Relaxed structures: amorphous Co72Si18Ta10

A learned potential made each cell by melting and quenching, and DFT then relaxed it at 0 K.

A cell of the glass, with its volume free (Co72Si18Ta10), relaxed in r2SCAN:
100
Lattice="10.49 0 0 0 10.49 0 0 0 10.49" pbc="T T T"
Co 4.553 7.027 0.116
Co 0.319 7.305 0.078
Si 6.218 8.678 0.093
Si 8.968 5.475 0.171
Co 5.844 0.707 0.309
Co 3.688 4.578 0.453
Si 5.87 4.996 0.492
Si 1.442 3.78 0.651
Co 1.142 9.64 0.676
Co 8.465 7.738 0.773
Co 7.055 3.131 0.916
Ta 3.719 2.031 0.961
Co 0.604 1.761 1.328
Co 1.711 5.88 1.25
Co 8.446 1.344 1.513
Co 9.498 9.694 1.485
Co 2.778 7.974 1.609
Co 4.774 9.281 1.903
Si 9.123 3.602 2.018
Co 6.156 7.269 2.04
Co 7.124 9.756 2
Co 7.545 5.37 2.103
Si 4.074 5.966 2.225
Co 9.956 5.972 2.208
Co 2.668 10.47 2.241
Si 6.009 1.671 2.3
Co 5.275 3.97 2.549
Co 0.46 8.067 2.469
Co 2.888 3.938 2.683
Co 0.648 4.085 3.049
Co 0.497 0.024 3.152
Si 1.774 2.042 3.313
Co 1.972 6.231 3.45
Ta 8.415 7.663 3.401
Co 7.405 3.14 3.523
Si 8.58 0.072 3.599
Co 4.08 1.801 3.551
Co 9.815 2.063 3.617
Co 4.243 7.496 3.872
Co 2.185 8.69 3.992
Co 6.197 8.78 3.998
Si 4.323 10.1 4.038
Co 6.415 0.701 4.239
Ta 6.307 5.758 4.3
Ta 9.103 4.769 4.469
Co 3.855 5.058 4.593
Si 10.376 8.974 4.719
Si 5.495 3.078 4.84
Co 0.208 6.813 4.834
Co 2.964 3.061 5.244
Ta 2.196 0.461 5.278
Co 1.305 4.818 5.368
Co 8.12 9.448 5.54
Co 10.074 0.444 5.646
Co 0.407 2.663 5.6
Co 2.655 6.87 5.588
Ta 8.063 1.895 5.672
Co 4.158 8.803 5.932
Co 7.144 4.131 6.04
Co 8.637 6.967 6.014
Si 6.455 7.865 5.994
Co 4.569 1.256 6.068
Co 4.84 6.276 6.404
Co 1.62 8.801 6.41
Co 6.155 10.124 6.479
Co 9.399 4.773 6.973
Co 4.855 3.555 7.136
Co 2.95 4.964 7.121
Co 9.903 8.717 7.052
Co 2.567 2.163 7.388
Co 6.946 6.137 7.421
Ta 0.777 6.514 7.415
Si 0.921 3.816 7.499
Co 6.545 1.972 7.629
Co 3.278 10.148 7.662
Co 8.426 0.241 7.77
Ta 0.702 0.455 7.813
Co 3.247 7.496 7.832
Co 9.381 2.447 7.901
Co 7.673 8.51 8.02
Co 5.398 7.975 8.289
Co 9.066 6.699 8.616
Ta 7.547 4.19 8.727
Co 6.011 10.257 8.722
Si 4.325 1.336 8.766
Co 4.856 5.503 8.755
Co 1.521 8.697 8.913
Si 3.104 3.669 9.036
Co 0.956 2.583 9.338
Si 9.768 8.974 9.332
Co 0.317 5.008 9.434
Co 2.408 6.26 9.522
Si 7.646 1.7 9.627
Co 5.354 3.12 9.615
Co 2.178 0.772 9.867
Co 6.934 6.584 9.865
Co 9.93 0.775 10.011
Ta 3.707 9.359 10.07
Co 7.956 9.981 10.133
Co 9.387 3.117 10.332

A cell of the glass, with its volume free (Co72Si18Ta10), relaxed in r2SCAN:
100
Lattice="10.4981 0 0 0 10.4981 0 0 0 10.4981" pbc="T T T"
Co 1.027 1.224 0.149
Co 3.389 4.706 0.156
Co 5.815 0.902 0.386
Si 3.185 8.224 0.412
Co 9.522 8.767 0.7
Co 6.224 4.825 0.814
Si 7.556 2.731 0.878
Si 4.976 2.946 1
Co 2.771 2.539 1.127
Si 7.22 9.456 1.055
Co 5.028 6.865 1.161
Co 7.551 7.085 1.348
Co 9.848 3.469 1.352
Ta 9.246 0.751 1.509
Co 9.981 5.994 1.649
Co 4.836 9.564 1.725
Co 1.314 7.938 1.848
Ta 2.354 10.321 1.895
Ta 1.66 4.823 2.253
Si 7.944 4.894 2.311
Co 0.892 2.105 2.375
Co 4.151 4.617 2.388
Co 6.945 0.963 2.471
Co 4.423 1.273 2.75
Co 6.325 3.253 2.793
Si 9.866 7.946 2.829
Ta 3.395 7.294 2.989
Co 6.023 8.063 3.108
Co 8.096 9.244 3.095
Co 8.631 2.52 3.306
Co 10.47 10.218 3.282
Co 5.844 5.718 3.509
Co 9.898 4.468 3.581
Co 2.789 2.922 3.738
Co 8.273 6.703 3.719
Si 5.937 10.257 4.047
Co 2.139 0.702 4.114
Co 0.884 6.533 4.121
Si 1.437 8.827 4.142
Co 3.851 9.485 4.096
Si 0.198 1.84 4.435
Si 4.875 3.572 4.54
Co 7.609 4.413 4.543
Co 3.333 5.39 4.662
Ta 8.47 0.403 4.95
Co 6.741 2.181 4.914
Co 1.183 4.062 4.934
Co 5.039 7.278 5.13
Co 9.477 8.444 5.052
Co 4.16 1.412 5.186
Co 7.102 8.681 5.383
Co 2.77 7.742 5.568
Co 9.243 2.954 5.693
Si 7.184 6.426 5.698
Co 0.4 10.39 5.737
Ta 9.665 5.562 5.943
Co 5.518 5.034 6.107
Si 2.633 10.048 6.105
Co 6.027 0.398 6.232
Co 1.793 1.9 6.247
Co 1.645 5.843 6.418
Co 3.262 3.788 6.556
Co 0.567 8.037 6.628
Co 4.739 9.115 6.569
Si 7.306 3.711 6.763
Co 5.366 2.566 7.036
Co 3.8 6.412 7.086
Co 8.627 7.539 7.149
Co 0.755 3.821 7.278
Co 7.832 1.506 7.382
Si 10.187 1.561 7.401
Co 3.675 0.967 7.545
Co 9.338 9.804 7.468
Co 5.99 7.324 7.581
Si 7.118 9.452 7.615
Co 7.635 5.582 7.958
Co 1.312 0.003 8.081
Co 9.172 3.677 8.08
Co 10.383 5.894 8.369
Co 1.913 7.434 8.363
Co 3.357 9.102 8.379
Co 5.727 0.639 8.533
Ta 5.008 4.584 8.499
Co 2.305 5.122 8.564
Ta 2.135 2.497 8.902
Si 10.211 8.067 8.952
Co 6.929 2.952 9.172
Co 4.478 2.367 9.412
Co 4.024 6.741 9.399
Co 7.936 8.08 9.396
Si 10.002 0.014 9.535
Co 7.778 0.136 9.617
Ta 5.465 8.943 9.747
Co 9.28 2.249 9.831
Si 6.402 6.45 9.751
Co 3.408 0.256 10.044
Co 0.725 4.218 10.178
Ta 8.684 5.09 10.158
Co 1.289 9.242 10.209
Co 1.504 6.452 10.478

A cell of the glass, with its volume free (Co72Si18Ta10), relaxed in r2SCAN:
100
Lattice="10.5114 0 0 0 10.5114 0 0 0 10.5114" pbc="T T T"
Co 8.88 1.945 0.013
Co 2.695 0.71 0.242
Co 6.622 2.722 0.226
Co 4.474 3.905 0.306
Co 5.712 8.069 0.259
Ta 0.151 3.855 0.354
Si 4.979 10.437 0.516
Co 6.38 5.314 0.613
Co 1.636 7.199 0.991
Si 1.385 9.526 0.992
Co 9.957 8.34 1.09
Si 9.179 10.496 1.139
Co 4.098 6.331 1.243
Co 0.544 1.471 1.288
Co 3.573 8.869 1.414
Co 8.345 4.207 1.537
Co 7.097 1.018 1.647
Co 7.492 9.009 1.584
Co 7.884 6.798 1.746
Co 4.63 1.818 1.811
Co 2.43 2.865 1.843
Co 10.223 6.133 2.019
Co 1.933 5.311 2.216
Si 6.348 3.314 2.451
Co 4.121 4.392 2.509
Co 2.407 0.319 2.602
Co 5.355 7.681 2.681
Co 5.689 9.936 2.681
Co 8.981 1.979 2.831
Co 0.157 3.926 2.935
Co 0.06 10.166 3.032
Co 6.148 5.571 3.08
Co 1.577 8.305 3.093
Co 9.461 8.037 3.398
Si 0.937 1.948 3.625
Co 8.08 10.301 3.57
Co 3.388 6.509 3.653
Si 4.213 0.683 3.818
Co 6.41 1.463 3.949
Ta 8.747 5.218 3.898
Co 3.756 8.924 3.922
Co 7.248 7.855 4.039
Co 4.511 2.899 4.17
Co 2.256 4.109 4.216
Co 0.836 6.389 4.295
Co 6.839 3.715 4.762
Si 4.596 4.967 4.929
Co 9.882 0.676 4.96
Co 9.331 3.047 5.04
Ta 2.005 0.059 5.158
Si 6.751 6.038 5.303
Co 0.284 8.798 5.264
Ta 5.939 9.678 5.342
Si 2.466 7.84 5.5
Co 9.258 6.894 5.603
Co 4.837 7.376 5.595
Co 8.562 9.301 5.556
Co 4.472 1.256 5.924
Co 0.986 2.249 5.895
Ta 7.75 1.482 6.048
Si 3.068 3.139 6.125
Ta 0.34 4.652 6.069
Co 2.815 5.607 6.138
Co 3.774 9.516 6.599
Co 5.578 3.132 6.743
Co 7.333 7.567 6.823
Co 0.794 7.053 6.916
Ta 7.979 4.473 7.01
Co 0.239 0.352 7.136
Co 5.332 5.685 7.166
Co 7.408 9.962 7.546
Co 9.727 2.75 7.647
Co 9.722 8.84 7.571
Si 5.432 0.474 7.798
Co 3.222 7.514 7.753
Ta 2.726 1.131 7.866
Si 1.642 9.161 7.852
Co 1.576 3.518 7.978
Si 9.142 6.657 7.965
Ta 5.539 8.268 8.23
Co 3.827 3.935 8.276
Si 2.098 5.716 8.294
Co 7.212 2.1 8.458
Si 9.019 0.647 8.596
Co 10.392 4.995 8.629
Si 6.039 4.116 8.901
Co 7.064 6.326 9.102
Co 3.746 9.697 9.143
Co 0.575 1.724 9.377
Co 4.633 5.976 9.409
Co 0.556 7.402 9.388
Co 4.753 1.75 9.594
Co 8.308 4.106 9.594
Ta 8.314 8.528 9.667
Co 0.181 9.944 9.657
Co 6.918 0.141 9.905
Si 2.583 2.787 9.969
Si 3.213 7.615 9.993
Co 2.366 5.04 10.374
Co 9.223 6.138 10.442

A cell of the glass, with its volume free (Co72Si18Ta10), relaxed in r2SCAN:
100
Lattice="10.4988 0 0 0 10.4988 0 0 0 10.4988" pbc="T T T"
Co 8.185 2.732 0.056
Co 3.064 8.615 0.056
Si 4.458 3.971 0.471
Co 0.563 5.778 0.468
Co 3.44 6.383 0.526
Co 5.618 1.778 0.648
Si 9.56 7.555 0.73
Co 7.977 0.665 0.926
Si 4.154 10.443 1.044
Co 3.119 2.025 1.214
Si 9.224 4.471 1.208
Co 10.171 9.891 1.209
Co 0.73 3.43 1.317
Co 6.679 4.111 1.3
Co 5.351 8.012 1.367
Co 7.884 8.806 1.548
Co 1.313 7.601 1.615
Si 0.981 1.244 1.686
Co 2.1 9.888 1.939
Ta 7.312 6.369 1.989
Co 9.454 2.096 2.301
Co 4.827 5.718 2.307
Co 6.237 10.223 2.339
Ta 2.353 4.855 2.437
Co 4.665 3.384 2.661
Si 3.273 7.564 2.731
Ta 6.993 2.145 2.821
Co 9.805 6.362 2.764
Co 8.573 0.005 3.148
Si 4.476 1.278 3.195
Co 4.24 9.545 3.239
Co 8.557 4.145 3.288
Co 2.221 2.378 3.449
Ta 0.055 8.775 3.42
Co 5.664 7.56 3.777
Co 7.962 8.366 3.833
Co 6.128 4.707 3.942
Co 0.221 0.768 4.007
Co 1.359 6.611 3.992
Si 2.29 10.413 4.149
Si 0.039 3.091 4.176
Co 7.909 6.253 4.549
Co 3.775 6.187 4.598
Co 8.5 1.755 4.85
Co 3.791 3.645 4.811
Co 10.017 5.24 4.897
Ta 6.367 10.425 4.9
Co 5.822 2.391 4.991
Co 1.676 4.496 5.232
Co 3.448 8.583 5.17
Co 3.899 0.866 5.354
Co 9.098 9.693 5.437
Co 7.838 4.036 5.455
Co 9.873 7.442 5.505
Co 1.741 2.087 5.809
Si 5.877 6.16 5.775
Co 1.069 9.529 5.866
Co 6.871 8.165 5.981
Co 1.957 7.13 6.13
Si 10.149 1.047 6.295
Co 10.006 3.394 6.572
Si 3.4 5.265 6.641
Co 5.703 4.142 6.682
Si 7.332 2.352 6.806
Si 3.899 2.773 6.948
Si 4.425 9.668 6.913
Co 7.852 0.098 7.115
Co 0.441 5.592 7.143
Co 4.302 7.352 7.094
Ta 8.436 5.674 7.217
Co 5.441 1.162 7.313
Si 0.311 7.99 7.537
Co 8.511 8.25 7.532
Co 2.756 0.762 7.579
Co 1.992 3.8 7.787
Co 0.764 1.847 8.079
Co 6.257 6.327 8.145
Co 2.459 8.972 8.106
Co 6.282 9.134 8.144
Co 0.102 10.177 8.127
Co 8.892 1.835 8.385
Co 4.22 5.006 8.716
Ta 2.064 6.47 8.854
Ta 6.388 3.638 9.055
Co 9.789 6.75 9.1
Co 6.819 1.058 9.184
Ta 10.202 4.074 9.164
Co 4.322 10.428 9.23
Co 3.882 2.392 9.251
Si 4.749 7.724 9.352
Ta 8.675 9.663 9.567
Co 7.414 7.518 9.849
Co 8.029 5.245 9.926
Co 0.754 8.61 9.938
Co 1.94 0.186 9.955
Si 1.675 2.425 9.987
Co 2.36 4.439 10.245
Co 10.131 1.365 10.281
Co 5.724 5.907 10.476
Co 6.169 9.677 10.486
